Relaxed surfaces of Y2Au3Al5 (Ibam)

Miller indices refer to the conventional cell with roughly a = 10.9 Å, b = 11.9 Å, c = 6.1 Å. A slab's termination, or an adsorbate's site, needn't be the most stable one. Unless it was free, the lattice is the bulk crystal's, which may come from another functional.

A (101) slab (20 Al, 12 Au and 8 Y atoms), relaxed in r2SCAN:
40
Lattice="8.5637 0 0 0.4148 8.5537 0 0 0 24.5013" pbc="T T F"
Al 2.867 4.763 7.762
Au 7.163 0.72 8.023
Au 3.045 2.279 8.077
Al 0.285 4.997 8.085
Al 4.62 0.296 8.259
Al 0.467 2.386 8.306
Al 6.992 6.794 8.33
Y 5.917 3.646 8.419
Y 1.821 7.852 8.474
Au 4.494 6.373 8.805
Al 4.079 1.96 10.374
Au 8.582 6.213 10.429
Au 1.542 1.669 10.658
Al 8.251 3.67 10.705
Al 6.064 5.852 10.886
Al 4.097 7.959 10.854
Y 6.866 0.499 10.964
Y 2.828 4.841 11.076
Au 5.787 3.375 11.525
Al 1.527 7.826 11.617
Al 1.03 2.769 12.885
Au 5.334 7.22 12.976
Y 8.294 5.754 13.425
Y 3.841 1.543 13.537
Al 7.024 2.636 13.647
Al 5.058 4.743 13.615
Au 0.6 0.373 13.844
Al 2.871 6.925 13.796
Al 6.628 0.081 14.127
Au 2.539 4.382 14.072
Au 6.627 4.222 15.697
Y 0.737 2.743 16.027
Y 5.204 6.949 16.082
Al 6.087 1.745 16.242
Al 4.13 3.801 16.171
Al 2.091 8.209 16.196
Al 2.273 5.598 16.416
Au 8.076 8.316 16.424
Au 3.544 1.322 16.478
Al 8.254 5.832 16.739

A (120) slab (40 Al, 24 Au and 16 Y atoms), relaxed in r2SCAN:
80
Lattice="6.0581 0 0 0 24.6554 0 0 0 24.416" pbc="T T F"
Al 3.029 10.804 7.629
Al 3.029 16.976 7.835
Au 3.029 4.841 7.934
Au 3.029 23.317 7.98
Al 1.314 0.518 8.207
Al 4.744 0.518 8.207
Al 1.333 6.712 8.192
Al 4.725 6.712 8.192
Al 1.403 12.76 8.257
Al 4.655 12.76 8.257
Y 0 3.588 8.438
Au 1.501 18.868 8.435
Au 4.557 18.868 8.435
Y 0 9.792 8.457
Y 0 15.796 8.487
Al 3.029 20.9 8.463
Y 0 22.059 8.454
Al 3.029 2.489 8.682
Au 3.029 8.595 8.724
Au 3.029 14.699 8.757
Al 0 18.266 10.332
Au 0 6.016 10.428
Au 0 12.204 10.402
Al 0 24.515 10.444
Au 1.534 1.867 10.763
Au 4.524 1.867 10.763
Al 1.521 8.05 10.754
Al 4.537 8.05 10.754
Al 1.584 20.381 10.781
Al 4.474 20.381 10.781
Y 3.029 4.991 10.893
Y 3.029 11.135 10.92
Al 1.564 14.188 10.854
Al 4.494 14.188 10.854
Y 3.029 23.432 10.893
Y 3.029 17.179 11.088
Al 0 3.794 11.535
Au 0 22.283 11.49
Al 0 10.072 11.642
Au 0 16.132 11.556
Al 3.029 1.343 12.774
Al 3.029 7.621 12.881
Au 3.029 13.788 12.926
Au 3.029 19.939 12.86
Y 0 18.892 13.328
Y 0 0.28 13.496
Y 0 6.425 13.523
Y 0 12.638 13.523
Al 1.445 15.69 13.635
Al 4.613 15.69 13.635
Al 1.465 21.883 13.562
Al 4.593 21.883 13.562
Al 1.508 3.366 13.662
Al 4.55 3.366 13.662
Au 1.495 9.549 13.653
Au 4.563 9.549 13.653
Au 3.029 5.4 13.988
Al 3.029 11.556 13.972
Au 3.029 23.867 14.014
Al 3.029 17.805 14.084
Au 0 2.82 15.692
Al 0 8.926 15.734
Au 0 21.372 15.659
Y 3.029 20.275 15.929
Y 3.029 1.624 15.959
Y 3.029 7.827 15.978
Y 3.029 14.012 15.962
Al 0 15.171 15.953
Au 1.528 17.203 15.981
Au 4.53 17.203 15.981
Al 1.696 4.704 16.224
Al 4.362 4.704 16.224
Al 1.715 10.898 16.209
Al 4.343 10.898 16.209
Al 1.626 23.311 16.159
Al 4.432 23.311 16.159
Au 0 12.754 16.436
Au 0 6.574 16.482
Al 0 19.094 16.581
Al 0 0.612 16.787

A (321) slab (40 Al, 24 Au and 16 Y atoms), relaxed in r2SCAN:
80
Lattice="8.5637 0 0 3.8634 16.4756 0 0 0 24.9839" pbc="T T F"
Al 6.648 3.632 7.781
Al 5.084 8.636 7.791
Al 5.88 12.561 7.798
Al 9.537 16.012 7.801
Al 8.496 11.991 7.898
Au 4.111 4.335 8.031
Au 3.149 0.149 8.087
Au 7.568 7.75 8.127
Al 8.285 5.439 8.534
Y 3.257 11.177 8.537
Y 4.249 15.249 8.476
Au 7.171 1.351 8.626
Y 1.382 2.774 8.584
Y 2.477 7.027 8.596
Al 9.123 9.611 8.668
Au 10.045 13.76 8.767
Al 4.656 2.008 8.891
Al 5.624 6.177 8.905
Al 7.497 14.307 9.024
Au 6.597 10.33 9.052
Al 4.544 8.712 10.434
Al 2.503 0.351 10.507
Al 3.496 4.542 10.455
Au 5.545 12.722 10.465
Al 11.631 13.465 10.641
Al 8.485 0.988 10.676
Au 9.562 5.142 10.691
Au 10.596 9.313 10.682
Y 6.798 3.749 11.09
Y 7.8 7.799 11.185
Y 8.85 11.948 11.212
Y 9.635 16.029 11.155
Au 3.961 2.23 11.408
Au 4.944 6.395 11.417
Al 6.075 10.517 11.593
Al 6.908 14.507 11.669
Al 1.465 2.85 11.809
Al 2.448 7.009 11.821
Al 3.488 11.115 11.824
Au 4.467 15.253 11.833
Au 7.961 1.223 13.151
Al 8.939 5.361 13.16
Al 9.979 9.466 13.163
Al 10.962 13.626 13.175
Al 5.519 1.968 13.315
Al 6.353 5.958 13.391
Au 7.483 10.081 13.567
Au 8.466 14.245 13.576
Y 2.793 0.446 13.829
Y 3.577 4.527 13.771
Y 4.627 8.676 13.799
Y 5.629 12.727 13.894
Al 0.796 3.011 14.342
Au 1.831 7.163 14.302
Au 2.865 11.333 14.293
Al 3.942 15.488 14.308
Au 6.882 3.753 14.519
Al 7.883 7.764 14.549
Al 8.932 11.934 14.529
Al 9.924 16.124 14.477
Au 5.83 6.146 15.932
Al 4.93 2.169 15.96
Al 6.804 10.298 16.079
Al 7.771 14.468 16.093
Au 2.382 2.716 16.217
Al 3.304 6.864 16.316
Y 9.17 5.298 16.447
Y 9.95 9.449 16.388
Al 4.142 11.036 16.449
Y 11.045 13.702 16.4
Au 5.256 15.124 16.358
Y 8.178 1.227 16.508
Au 4.86 8.726 16.857
Au 9.278 16.327 16.897
Au 8.316 12.14 16.952
Al 3.931 4.484 17.086
Al 2.89 0.464 17.183
Al 6.547 3.914 17.186
Al 7.343 7.84 17.193
Al 5.779 12.843 17.203

A (121) slab (30 Al, 18 Au and 12 Y atoms), relaxed in r2SCAN:
60
Lattice="8.5637 0 0 3.8707 11.4785 0 0 0 27.1203" pbc="T T F"
Y 11.654 10.433 8.049
Y 2.474 1.762 8.054
Al 5.585 1.458 8.513
Al 6.286 10.13 8.523
Al 3.234 7.341 8.724
Al 8.09 1.833 8.825
Au 8.927 4.127 8.96
Al 2.799 4.778 9.11
Au 8.667 10.643 9.078
Au 5.647 7.824 9.278
Al 7.426 6.135 9.754
Al 10.036 8.785 9.97
Au 4.278 3.037 10.076
Au 0.977 0.207 10.174
Al 6.731 3.59 10.448
Au 9.866 6.3 10.587
Al 3.479 0.645 10.716
Al 4.096 9.277 10.737
Y 6.72 0.346 11.497
Y 4.64 5.892 11.578
Y 7.39 8.916 11.595
Y 1.413 3.03 11.701
Al 7.809 5.595 12.417
Au 10.74 8.445 12.457
Al 4.613 2.696 12.593
Al 5.309 11.27 12.665
Au 7.103 3.194 12.997
Al 10.394 5.959 13.063
Au 3.908 0.275 13.186
Al 4.647 8.737 13.24
Au 6.384 7.13 13.934
Al 9.515 10.147 13.88
Al 8.461 1.446 14.057
Au 3.189 4.211 14.124
Al 5.679 4.709 14.527
Al 8.853 7.613 14.455
Al 2.482 1.81 14.703
Au 11.986 10.439 14.664
Y 8.879 4.375 15.419
Y 5.652 1.513 15.543
Y 6.772 9.968 15.526
Y 3.572 7.059 15.623
Al 6.812 6.76 16.404
Al 10.066 9.606 16.383
Au 0.426 1.105 16.533
Al 3.561 3.815 16.672
Au 9.315 7.198 16.946
Au 6.014 4.368 17.045
Al 4.127 10.099 17.15
Al 2.865 1.27 17.367
Au 8.515 11.06 17.843
Al 7.493 2.627 18.01
Au 5.496 8.241 18.042
Au 1.364 3.278 18.16
Al 2.202 5.572 18.296
Al 7.058 0.064 18.396
Al 4.706 5.947 18.608
Al 7.877 8.754 18.597
Y 7.818 5.643 19.066
Y 11.072 8.451 19.071

A (312) slab (50 Al, 30 Au and 20 Y atoms), relaxed in r2SCAN:
100
Lattice="8.5637 0 0 -2.9724 19.8649 0 0 0 27.7859" pbc="T T F"
Al -0.005 18.413 7.734
Al 2.443 1.042 7.952
Al -0.171 1.557 8.099
Y 5.673 0.225 8.225
Au -2.402 18.872 8.314
Al 4.223 17.142 8.747
Au 4.518 14.61 9.122
Au 1.674 17.41 9.24
Al 2.018 14.899 9.324
Y -1.149 15.927 9.298
Au 3.976 2.411 9.444
Al 3.532 4.879 9.452
Y 6.781 3.857 9.717
Al 0.237 13.005 9.688
Al 1.439 2.78 9.859
Au 0.99 5.303 9.934
Al 0.358 10.407 9.97
Al 6.194 13.002 10.035
Y 3.247 11.902 10.323
Au 6.453 10.452 10.36
Au 8.049 0.743 10.611
Al 5.686 18.184 10.733
Al 4.555 8.766 10.806
Au 4.994 6.272 10.916
Al 5.577 1.386 11.053
Al 3.091 18.614 11.063
Y -0.103 19.613 11.058
Al 2.492 6.77 11.373
Y -0.777 7.617 11.358
Au 2.058 9.289 11.362
Al 1.058 16.546 11.611
Au 1.457 14.034 11.786
Y 4.288 15.588 11.894
Al -1.07 14.363 12.087
Al 0.335 4.495 12.204
Au -1.404 16.926 12.255
Al 0.878 1.896 12.379
Y 3.611 3.507 12.504
Au 5.575 12.463 12.538
Al 6.33 5.035 12.57
Au 7.007 2.536 12.841
Al 6.042 9.963 12.802
Y 0.281 11.467 13.136
Al 3.477 10.387 13.206
Al 3.159 13.032 13.275
Al 4.945 0.506 13.449
Au 2.364 17.84 13.395
Al 1.407 8.376 13.709
Au 1.829 5.837 13.759
Y 5.237 19.217 13.798
Au 2.449 0.911 14.027
Y 4.633 7.396 13.988
Al -0.101 18.238 14.077
Al -0.667 6.243 14.337
Au -1.058 8.773 14.391
Al -1.853 13.581 14.51
Al -2.171 16.226 14.58
Y 1.024 15.146 14.65
Au 5.835 4.213 14.944
Al 3.828 16.65 14.984
Al 6.512 1.713 15.216
Au 4.294 14.151 15.248
Y 0.668 3.242 15.282
Al 3.4 4.853 15.407
Au 2.709 9.688 15.531
Al 3.943 2.254 15.582
Al 2.376 12.251 15.699
Y 5.582 11.025 15.892
Au -0.151 12.579 16
Al 0.247 10.068 16.175
Au -0.752 17.325 16.424
Y 2.083 18.996 16.428
Al -1.186 19.844 16.413
Al 7.264 5.363 16.733
Y 1.408 7.001 16.728
Al 6.778 8 16.723
Au 7.847 0.477 16.869
Al 5.315 17.848 16.98
Al 4.183 8.43 17.053
Au 4.793 6.006 17.175
Au 3.417 16.162 17.426
Y -1.941 14.711 17.463
Al 3.675 13.611 17.751
Al 0.948 16.206 17.815
Au 3.288 1.446 17.851
Al 2.839 3.968 17.927
Y 6.06 2.892 18.069
Al 1.069 13.609 18.098
Al 0.746 1.869 18.334
Au 0.302 4.338 18.342
Au -0.368 9.203 18.546
Y 2.454 10.687 18.488
Al -0.712 11.714 18.462
Au 5.351 12.004 18.664
Al 5.647 9.472 19.039
Au 3.708 7.741 19.472
Y 7.169 6.523 19.561
Al 4.449 5.192 19.687
Al 1.835 5.707 19.834
Al 1.31 8.2 20.052

A (021) slab (50 Al, 30 Au and 20 Y atoms), relaxed in r2SCAN:
100
Lattice="10.8203 0 0 0 16.9225 0 0 0 23.9599" pbc="T T F"
Al 1.496 7.195 7.505
Al 3.915 15.656 7.505
Al 5.558 5.227 7.611
Al 10.672 13.688 7.611
Al 0.014 0.985 7.696
Al 4.204 2.912 7.654
Al 10.785 5.053 7.699
Al 5.396 9.446 7.696
Al 1.206 11.374 7.654
Al 5.446 13.515 7.699
Au 1.602 3.008 7.832
Au 4.02 7.295 7.785
Au 3.808 11.469 7.832
Au 1.39 15.756 7.785
Au 5.436 0.693 7.856
Y 8.034 3.11 7.936
Au 10.794 9.155 7.856
Y 8.197 11.571 7.936
Y 8.052 7.192 7.997
Y 8.179 15.653 7.997
Y 2.741 5.19 9.728
Y 2.669 13.651 9.728
Y 2.714 0.908 9.833
Au 9.39 0.928 9.84
Al 6.941 0.957 9.838
Al 10.812 3.066 9.839
Al 0.032 7.21 9.803
Y 2.696 9.369 9.833
Au 6.841 9.389 9.84
Al 9.29 9.418 9.838
Al 5.418 11.527 9.839
Al 5.379 15.671 9.803
Au 9.331 5.159 9.868
Al 5.401 7.278 9.901
Au 6.899 13.62 9.868
Al 0.009 15.739 9.901
Au 5.399 2.967 9.959
Al 6.853 5.074 9.95
Au 0.011 11.428 9.959
Al 9.377 13.536 9.95
Al 3.825 3.174 11.934
Y 8.21 7.334 11.944
Al 1.585 11.635 11.934
Y 8.02 15.795 11.944
Al 0.002 0.942 11.968
Al 5.408 1.013 11.992
Au 1.398 3.064 11.982
Y 8.21 3.082 12.015
Al 0.011 5.208 11.98
Au 5.355 5.208 11.98
Al 3.825 7.243 12.026
Au 1.398 7.353 11.978
Al 5.408 9.404 11.968
Al 0.002 9.474 11.992
Au 4.013 11.525 11.982
Y 8.02 11.543 12.015
Au 0.055 13.669 11.98
Al 5.399 13.669 11.98
Al 1.585 15.704 12.026
Au 4.013 15.814 11.978
Al 6.853 5.342 14.01
Au 5.399 7.449 14.001
Al 9.377 13.803 14.01
Au 0.011 15.91 14.001
Y 2.696 1.047 14.127
Au 6.841 1.027 14.119
Al 9.29 0.998 14.122
Al 5.401 3.139 14.059
Au 9.331 5.257 14.092
Al 10.812 7.35 14.121
Y 2.714 9.509 14.127
Al 6.941 9.459 14.122
Au 9.39 9.489 14.119
Al 0.009 11.6 14.059
Au 6.899 13.718 14.092
Al 5.418 15.811 14.121
Al 0.032 3.207 14.157
Y 2.741 5.227 14.232
Al 5.379 11.668 14.157
Y 2.669 13.688 14.232
Y 8.052 3.224 15.963
Y 8.034 7.306 16.024
Y 8.179 11.685 15.963
Y 8.197 15.768 16.024
Au 10.794 1.262 16.104
Au 1.602 7.409 16.128
Au 5.436 9.723 16.104
Au 3.808 15.87 16.128
Au 4.02 3.122 16.175
Au 1.39 11.583 16.175
Al 5.396 0.971 16.264
Al 5.558 5.19 16.349
Al 10.785 5.363 16.261
Al 4.204 7.504 16.306
Al 0.014 9.432 16.264
Al 10.672 13.651 16.349
Al 5.446 13.824 16.261
Al 1.206 15.965 16.306
Al 1.496 3.222 16.455
Al 3.915 11.683 16.455

A (411) slab (50 Al, 30 Au and 20 Y atoms), relaxed in r2SCAN:
100
Lattice="12.1135 0 0 1.2164 13.2208 0 0 0 28.3164" pbc="T T F"
Al 2.833 1.841 8.301
Al 0.814 0.297 8.593
Au 11.383 5.242 8.56
Au 2.783 11.126 8.705
Al 1.738 5.82 8.861
Y 8.648 6.998 8.88
Au 10.308 9.521 8.987
Al 4.771 12.708 9.033
Al 0.395 3.02 9.229
Al 12.82 9.842 9.19
Al 8.415 0.628 9.311
Y 7.767 11.189 9.402
Au 2.873 3.815 9.734
Y 5.572 1.983 9.798
Al 11.631 7.442 9.761
Al 7.42 4.394 9.903
Au 10.932 0.784 10.034
Au 2.045 7.897 10.2
Y 4.817 6.208 10.301
Al 10.802 11.637 10.357
Al 9.952 4.755 10.56
Au 6.721 8.534 10.669
Al 1.325 11.943 10.808
Y 4.148 10.155 11.071
Au 8.692 2.383 11.199
Al 9.232 8.998 11.211
Au 5.97 12.731 11.315
Al 11.23 2.746 11.618
Y 2.042 1.215 11.656
Al 7.291 0.009 11.76
Al 7.795 6.386 11.804
Al 4.016 3.716 11.912
Au 10.358 6.868 11.963
Y 1.067 5.202 12.083
Au 6.525 4.016 12.392
Al 7.046 10.574 12.375
Al 3.019 7.611 12.463
Y 12.378 9.411 12.516
Au 9.568 11.072 12.596
Al 5.03 1.493 12.997
Al 5.627 8.004 12.978
Au 2.248 11.79 13.115
Y 10.303 0.211 13.282
Al 7.589 1.978 13.496
Au 4.196 5.617 13.623
Al 4.776 12.225 13.551
Au 0.265 2.716 13.796
Y 9.565 4.392 13.908
Al 3.27 9.643 14.143
Al 2.779 3.133 14.173
Al 6.696 5.866 14.151
Al 11.467 6.91 14.166
Y 8.598 8.384 14.409
Au 5.784 10.06 14.52
Au 1.853 7.159 14.694
Al 1.273 0.551 14.766
Al 10.574 10.799 14.821
Y 7.859 12.566 15.035
Au 3.801 0.986 15.202
Al 12.536 4.772 15.338
Al 13.132 11.283 15.32
Au 8.594 1.704 15.72
Y 5.785 3.365 15.8
Al 11.116 2.202 15.942
Al 3.03 5.165 15.854
Au 11.638 8.76 15.925
Y 4.982 7.574 16.234
Au 7.805 5.908 16.353
Al 2.033 9.06 16.405
Al 10.368 6.39 16.513
Al 10.871 12.768 16.556
Al 6.932 10.03 16.698
Y 4.007 11.561 16.661
Au 0.079 0.046 17.002
Al 8.931 3.779 17.106
Au 9.471 10.394 17.118
Y 1.901 2.621 17.246
Al 4.724 0.833 17.508
Au 11.441 4.242 17.647
Al 8.211 8.021 17.756
Al 7.361 1.139 17.96
Y 1.232 6.569 18.016
Au 4.004 4.879 18.117
Au 7.23 11.993 18.282
Al 10.742 8.382 18.413
Y 12.591 10.794 18.518
Al 6.531 5.334 18.556
Au 3.176 8.962 18.582
Y 10.396 1.587 18.914
Al 9.748 12.148 19.006
Al 5.343 2.934 19.126
Al 5.654 9.756 19.087
Al 1.278 0.068 19.283
Au 7.854 3.256 19.33
Y 9.515 5.778 19.436
Al 4.311 6.956 19.456
Au 3.266 1.65 19.611
Al 5.235 12.479 19.723
Au 6.779 7.534 19.757
Al 3.216 10.935 20.016

A (141) slab (40 Al, 24 Au and 16 Y atoms), relaxed in r2SCAN:
80
Lattice="12.1135 0 0 -0.2881 12.3974 0 0 0 25.0319" pbc="T T F"
Al 9.42 0.424 7.827
Al 0.974 3.929 7.973
Au 9.282 6.522 8.043
Al 0.74 10.149 8.021
Al 6.772 7.13 8.141
Au 6.996 0.86 8.306
Y 3.849 2.552 8.269
Al 10.537 4.319 8.263
Y 3.691 8.589 8.316
Au 10.45 10.781 8.299
Al 5.356 11.251 8.623
Au 5.371 5.207 8.926
Al 2.868 5.577 8.998
Al 2.809 11.707 9.086
Al 9.037 8.811 9.176
Y 0.192 0.921 9.328
Au 9.211 2.443 9.319
Al 6.74 3.182 9.291
Y -0.013 7.067 9.258
Au 6.469 9.222 9.567
Al 1.826 3.504 10.441
Au 1.714 9.697 10.39
Al 5.491 0.937 10.516
Y 8.396 5.535 10.649
Al 5.335 7.124 10.634
Al 11.333 10.132 10.594
Au 11.439 3.936 10.659
Y 8.276 11.627 10.688
Au 2.955 1.302 10.795
Al 2.684 7.496 10.921
Al 10.312 1.839 11.536
Au 10.036 8.161 11.549
Al 7.713 2.45 11.753
Y 4.72 3.948 11.793
Al 7.545 8.625 11.829
Y 4.499 10.273 11.772
Al 1.47 11.716 11.916
Au 1.541 5.504 11.975
Al 11.182 6.05 12.074
Au 11.059 12.109 12.224
Au 6.527 0.422 12.808
Al 6.405 6.481 12.958
Al 4.002 0.816 13.116
Au 3.931 7.028 13.057
Al 10.041 3.906 13.203
Y 0.753 8.584 13.239
Y 0.974 2.258 13.26
Al 9.873 10.081 13.279
Au 7.55 4.37 13.483
Al 7.274 10.693 13.496
Al 2.789 5.036 14.11
Au 2.518 11.229 14.237
Y 9.31 0.905 14.344
Al 6.254 2.399 14.438
Al 0.137 5.408 14.398
Y 9.19 6.996 14.383
Au 6.148 8.595 14.373
Al -0.018 11.595 14.516
Au 3.759 2.834 14.642
Al 3.646 9.027 14.591
Au 11.117 3.309 15.465
Al 10.847 9.35 15.741
Au 8.375 10.088 15.713
Y 5.281 11.61 15.704
Y 5.486 5.464 15.774
Al 2.663 0.825 15.946
Al 8.549 3.72 15.856
Al 2.605 6.955 16.034
Au 0.102 7.325 16.106
Al 0.117 1.28 16.409
Au 7.136 1.75 16.733
Y 1.781 3.942 16.716
Au 10.59 11.671 16.726
Al 7.05 8.212 16.769
Y 1.623 9.979 16.763
Al 10.815 5.401 16.891
Al 4.732 2.382 17.011
Au 8.304 6.009 16.989
Al 4.498 8.602 17.059
Al 8.167 12.108 17.205

A (211) slab (30 Al, 18 Au and 12 Y atoms), relaxed in r2SCAN:
60
Lattice="8.5637 0 0 -2.5576 11.8404 0 0 0 26.7011" pbc="T T F"
Al 2.488 0.769 7.915
Al -0.122 1.3 7.996
Al 0.435 10.115 8.239
Y 5.722 0.023 8.351
Au -1.981 10.672 8.629
Al 3.575 4.854 8.698
Au 4.01 2.419 9.109
Au 1.032 5.324 9.116
Y 6.815 3.896 9.159
Al 4.673 8.949 9.319
Al 1.478 2.837 9.474
Au 5.032 6.499 9.882
Au 2.163 9.466 9.85
Y -0.752 7.836 10.142
Al 2.536 6.999 10.297
Au 8.054 0.978 10.61
Al 5.582 1.715 10.896
Al 6.076 10.428 11.101
Y 2.853 0.108 11.196
Al 3.505 10.981 11.437
Al 0.33 4.98 11.488
Al 6.324 5.57 11.761
Y 3.614 4.063 11.953
Al 0.883 2.463 12.109
Al 1.439 9.039 12.287
Au 7.007 3.162 12.455
Y 4.642 8.147 12.74
Au 1.823 6.557 12.796
Au -1.012 9.575 12.859
Al -0.672 7.078 13.293
Al 4.95 1.295 13.408
Au 2.733 10.639 13.842
Au 2.455 1.816 13.905
Y 8.2 0.226 13.961
Au 5.835 5.211 14.246
Al 0.282 11.174 14.415
Al 3.395 5.91 14.592
Y 0.664 4.31 14.748
Al 6.518 2.803 14.94
Al 3.948 3.392 15.213
Al -1.784 9.233 15.264
Y 1.426 8.264 15.505
Al 4.209 9.786 15.6
Al -1.304 6.658 15.805
Au 4.788 7.395 16.091
Al 1.742 1.374 16.404
Y 5.03 0.537 16.56
Au 7.81 1.873 16.819
Au -0.442 10.747 16.851
Al 2.8 5.536 17.227
Al 5.611 11.264 17.383
Y 6.027 4.476 17.543
Au 3.246 3.049 17.585
Au 0.268 5.954 17.592
Al 0.703 3.519 18.003
Au 3.702 9.541 18.072
Y -1.444 8.35 18.35
Al 1.286 10.098 18.462
Al 4.401 7.073 18.705
Al 1.79 7.603 18.786

A (111) slab (50 Al, 30 Au and 20 Y atoms), relaxed in r2SCAN:
100
Lattice="12.4008 0 0 -2.9595 12.9426 0 0 0 27.3625" pbc="T T F"
Al 1.341 9.568 7.713
Al 5.268 11.383 7.8
Au -0.522 11.078 8.035
Au 7.18 9.751 8.074
Y 10.118 3.332 8.58
Y 3.819 3.514 8.595
Al 9.537 10.323 8.687
Al 2.826 0.512 8.764
Al 6.941 2.129 8.751
Al 0.792 2.182 8.807
Al -0.877 8.467 8.775
Au 8.881 0.545 8.927
Al 5.292 8.28 8.928
Au 3.424 10.025 8.881
Y 2.227 7.264 9.609
Y 8.617 7.436 9.676
Al 11.175 0.831 9.812
Al 7.454 4.468 9.797
Au 5.4 5.92 9.902
Al -0.785 5.991 9.919
Au 4.923 1.117 9.988
Au 1.185 4.376 9.979
Al 3.875 12.34 10.023
Au -2.096 12.37 10.107
Y 7.008 10.997 10.767
Y 0.934 11.081 10.788
Au 9.613 4.827 11.119
Al 3.332 4.911 11.146
Al 5.498 3.311 11.223
Al 11.669 3.148 11.255
Au -0.264 8.167 11.306
Al 3.998 9.619 11.331
Al -2.219 9.809 11.254
Al 6.065 7.976 11.46
Y 8.519 1.891 11.755
Y 2.455 1.938 11.89
Al 5.467 0.517 12.443
Au 11.605 0.521 12.357
Al 10.167 6.989 12.448
Au 3.964 6.992 12.452
Al 1.868 8.492 12.489
Au 8.208 8.674 12.483
Au 4.504 11.824 12.53
Al -1.632 12.043 12.597
Y 0.777 5.581 13.009
Y 7.181 5.611 13.132
Al 3.98 4.347 13.648
Al 10.174 4.254 13.59
Al 6.625 12.518 13.604
Au 5.951 2.726 13.658
Al 2.502 10.755 13.715
Au 0.531 12.376 13.705
Al -0.143 2.583 13.758
Al 8.709 10.847 13.772
Y -0.699 9.491 14.231
Y 5.705 9.521 14.353
Al 8.113 3.058 14.766
Au 1.977 3.278 14.833
Al 3.975 1.642 14.919
Au 10.675 6.427 14.88
Al 4.613 6.609 14.874
Au 2.517 8.109 14.911
Al 8.716 8.112 14.914
Au 10.237 1.637 15.006
Y 6.986 0.221 15.472
Y 0.923 0.268 15.608
Al 0.417 7.126 15.903
Al 2.484 5.482 16.031
Al 8.701 5.292 16.108
Au 6.745 6.934 16.056
Al 0.984 11.79 16.14
Al 7.214 11.953 16.108
Al 3.15 10.191 16.217
Au 9.269 10.275 16.244
Y 5.548 4.02 16.575
Y -0.526 4.104 16.596
Au 8.577 2.732 17.255
Al 2.607 2.762 17.339
Au 4.518 1.041 17.375
Al 7.267 9.111 17.443
Au 5.297 10.725 17.383
Au 1.082 9.181 17.461
Al 10.668 1.328 17.551
Al -0.972 10.634 17.566
Y 10.265 7.666 17.686
Y 4.255 7.838 17.753
Au 0.561 1.614 18.435
Al 1.19 6.821 18.435
Au 3.058 5.077 18.481
Al 2.5 0.03 18.612
Al 6.615 1.647 18.599
Al 7.359 6.634 18.588
Al 5.69 12.92 18.555
Al 9.346 4.778 18.676
Y 2.663 11.587 18.767
Y 8.764 11.77 18.782
Au 7.004 4.024 19.327
Au -0.698 5.35 19.289
Al 1.214 3.719 19.563
Al 5.141 5.533 19.649

A (312) slab (50 Al, 30 Au and 20 Y atoms), relaxed in r2SCAN:
100
Lattice="8.5637 0 0 -2.9724 19.8649 0 0 0 26.6805" pbc="T T F"
Al 5.639 1.673 7.768
Au 3.082 19.068 8.018
Al 0.53 19.278 8.14
Y 0.364 0.622 8.17
Au 3.126 1.932 8.276
Al 2.543 6.801 8.319
Al 2.05 9.32 8.466
Y 5.254 8.488 8.735
Al -0.556 9.793 8.666
Au -1.103 17.391 8.695
Au 0.134 7.262 8.827
Al -1.007 14.902 8.902
Al 4.909 17.657 8.981
Al 6.789 5.43 9.183
Al 4.962 15.038 9.222
Au 7.171 2.913 9.325
Y 1.948 16.319 9.288
Al 4.646 3.356 9.773
Y 1.394 4.179 9.787
Au 4.272 5.87 9.804
Al 3.092 13.214 9.831
Au 3.56 10.724 9.937
Y 6.346 12.214 10.196
Au 0.606 13.695 10.323
Al 1.037 11.134 10.367
Al 2.5 1.123 10.559
Al 0.026 18.441 10.713
Y 5.787 0.123 10.849
Al -0.073 1.626 11.003
Au -2.476 18.921 10.993
Al -0.361 6.547 11.203
Au -0.936 8.994 11.153
Y 2.415 8.044 11.547
Al 5.153 9.695 11.524
Al 4.201 16.968 11.54
Al 5.636 7.062 11.624
Au 4.512 14.45 11.718
Y -1.222 15.869 12.05
Al 3.574 4.96 12.112
Au 3.973 2.421 12.155
Al 2.025 14.862 12.171
Au 1.737 17.425 12.19
Y 6.768 3.987 12.383
Al -0.015 12.804 12.664
Al 1.488 2.838 12.765
Au 1.122 5.375 12.76
Al 0.477 10.192 12.876
Y 3.172 11.824 12.955
Au 6.594 10.794 13.318
Al 5.976 13.25 13.269
Au 7.976 0.825 13.362
Al 5.621 18.235 13.412
Y -0.139 19.66 13.725
Al 5.529 1.428 13.805
Au 4.884 6.245 13.921
Al 4.518 8.782 13.916
Al 3.049 18.681 14.016
Y -0.762 7.633 14.298
Au 2.033 9.198 14.525
Au 1.297 14.059 14.49
Al 1.009 16.622 14.51
Al 2.432 6.659 14.568
Y 4.256 15.616 14.631
Au -1.478 17.034 14.962
Y 3.591 3.575 15.134
Al 0.37 4.557 15.056
Al -1.167 14.517 15.141
Al 0.853 1.924 15.157
Au 6.942 2.626 15.528
Al 6.367 5.073 15.477
Al 6.079 9.994 15.677
Au 5.51 12.563 15.688
Y 0.219 11.496 15.832
Al 3.007 13.044 15.968
Al 3.506 10.496 16.121
Al 4.969 0.486 16.314
Au 2.428 17.79 16.357
Y 5.251 19.271 16.485
Au 2.447 0.896 16.744
Al -0.059 18.271 16.85
Au 1.734 5.75 16.876
Y 4.612 7.441 16.894
Al 1.361 8.263 16.907
Au -1.165 8.707 17.355
Y 1.085 15.166 17.392
Al -0.783 6.19 17.497
Al -1.929 16.446 17.458
Al -1.875 13.827 17.7
Al 4.04 16.582 17.779
Y 0.752 3.132 17.945
Au 5.872 4.358 17.853
Al 6.562 1.827 18.014
Au 4.137 14.093 17.986
Al 3.957 2.3 18.214
Al 3.463 4.819 18.361
Au 2.88 9.688 18.405
Y 5.642 10.998 18.511
Al 2.504 12.206 18.541
Au -0.048 12.417 18.662
Al 0.367 9.946 18.912
